Relaxed surfaces of TaZrN3 (Ibca)

Miller indices refer to the conventional cell with roughly a = 10.0 Å, b = 10.0 Å, c = 10.0 Å. A slab's termination, or an adsorbate's site, needn't be the most stable one. Unless it was free, the lattice is the bulk crystal's, which may come from another functional.

A (111) slab (96 N, 32 Ta and 32 Zr atoms), relaxed in r2SCAN:
160
Lattice="14.0201 0 0 6.9978 12.2282 0 0 0 25.7992" pbc="T T F"
N 14.057 2.001 7.518
N 8.71 11.488 7.609
N 19.37 11.507 7.59
N 10.722 2.19 7.725
N 3.595 1.868 7.927
N 6.818 8.211 7.916
N 6.863 2.098 8.003
N 8.821 5.118 8.042
N 12.086 5.094 8.107
N 5.435 5.477 8.06
N 17.804 8.157 8.091
N 12.145 11.767 8.215
Ta 14.07 0.184 8.278
Zr 8.8 2.861 8.374
Zr 5.106 3.303 8.397
Ta 10.983 0.39 8.533
Zr 1.765 2.76 8.492
Zr 12.509 3.068 8.537
Ta 7.245 6.373 8.474
Zr 8.411 9.514 8.476
Zr 19.263 9.583 8.644
Ta 3.259 0.054 8.687
Ta 3.668 6.311 8.711
Ta 6.935 0.202 8.764
Ta 10.451 6.079 8.757
N 14.419 10.411 8.784
N 15.51 6.858 8.858
Zr 16.045 9.11 8.861
Zr 12.324 9.718 8.879
Ta 13.673 6.088 9.016
N 12.219 7.575 8.986
N 8.985 0.817 9.237
N 9.093 7.555 9.204
N 3.208 4.267 9.276
N 14.336 4.115 9.446
N 10.25 10.114 9.436
N 17.473 10.722 9.425
N 1.538 1.063 9.601
N 12.408 1.073 9.606
N 7.049 10.5 9.656
N 5.505 3.285 10.438
N 6.972 6.057 10.412
N 8.672 3.395 10.467
N 3.796 6.511 10.618
N 6.704 0.194 10.703
N 10.564 5.799 10.663
N 3.854 0.119 10.851
N 15.811 9.091 10.918
N 19.053 9.068 10.909
N 12.499 9.681 10.93
N 12.097 3.605 11.005
N 13.704 6.237 10.965
Zr 8.573 1.325 11.225
Ta 3.776 4.344 11.198
Zr 8.782 7.022 11.242
Zr 11.995 7.553 11.232
Zr 15.763 6.92 11.28
Ta 14.399 10.495 11.318
Ta 14.001 4.114 11.396
Ta 17.645 10.394 11.37
Ta 10.467 10.463 11.356
Ta 7.046 4.258 11.504
Zr 2.018 1.027 11.646
Ta 6.73 10.174 11.615
Zr 5.228 1.525 11.689
Zr 12.289 1.526 11.694
Ta 10.26 4.006 11.745
Zr 5.553 7.189 11.706
N 8.596 11.106 11.889
N 19.199 11.562 11.907
N 14.302 2.23 11.975
N 15.963 4.933 12.01
N 15.99 11.587 12.023
N 10.242 8.355 12.11
N 3.444 2.62 12.204
N 7.332 8.309 12.174
N 10.269 2.003 12.285
N 5.351 5.09 12.458
N 8.55 5.173 12.507
N 7.061 2.453 12.587
N 14.006 10.12 13.212
N 12.517 7.4 13.293
N 15.716 7.483 13.341
N 10.798 10.57 13.515
N 13.735 4.264 13.625
N 17.622 9.953 13.595
N 10.825 4.218 13.689
N 5.076 0.986 13.776
N 5.104 7.64 13.789
N 6.765 10.343 13.824
N 1.868 1.011 13.892
N 12.471 1.467 13.91
Zr 15.513 5.384 14.094
Ta 10.807 8.567 14.055
Zr 8.777 11.047 14.105
Zr 15.838 11.048 14.111
Ta 14.337 2.399 14.184
Zr 19.048 11.546 14.153
Ta 14.02 8.315 14.295
Ta 10.599 2.11 14.443
Ta 3.421 2.179 14.429
Ta 7.065 8.459 14.404
Ta 6.667 2.078 14.481
Zr 5.304 5.653 14.52
Zr 9.071 5.02 14.567
Zr 12.285 5.551 14.557
Ta 17.291 8.229 14.602
Zr 12.494 11.248 14.574
N 7.363 6.336 14.834
N 8.97 8.968 14.794
N 10.215 0.226 14.949
N 8.568 2.892 14.869
N 2.013 3.505 14.89
N 5.255 3.482 14.882
N 7.364 0.151 15.096
N 10.503 6.774 15.136
N 17.271 6.062 15.181
N 12.395 9.178 15.332
N 14.095 6.516 15.387
N 15.561 9.288 15.361
N 14.018 2.073 16.143
N 8.658 11.5 16.193
N 19.529 11.51 16.199
N 3.594 1.851 16.374
N 10.817 2.459 16.363
N 6.73 8.458 16.354
N 17.858 8.306 16.524
N 11.973 5.018 16.595
N 12.082 11.756 16.562
N 8.847 4.998 16.813
Ta 7.394 6.485 16.784
Zr 8.742 2.855 16.92
Zr 5.021 3.463 16.938
N 5.557 5.715 16.942
Ta 7.134 0.143 17.035
N 6.648 2.162 17.015
Ta 10.616 6.494 17.043
Ta 10.81 0.291 17.113
Ta 17.398 6.262 17.088
Zr 1.804 2.99 17.155
Zr 12.656 3.059 17.323
Ta 13.821 6.2 17.325
Zr 8.558 9.505 17.263
Zr 19.301 9.814 17.307
Ta 10.084 12.183 17.266
Zr 15.961 9.27 17.402
Zr 12.266 9.712 17.425
Ta 14.019 0.161 17.521
N 8.921 0.806 17.584
N 3.263 4.416 17.709
N 15.632 7.096 17.739
N 8.98 7.479 17.692
N 12.246 7.456 17.758
N 14.204 10.475 17.796
N 14.249 4.362 17.883
N 17.472 10.705 17.872
N 10.345 10.383 18.074
N 1.696 1.066 18.209
N 12.356 1.085 18.19
N 7.01 10.572 18.281
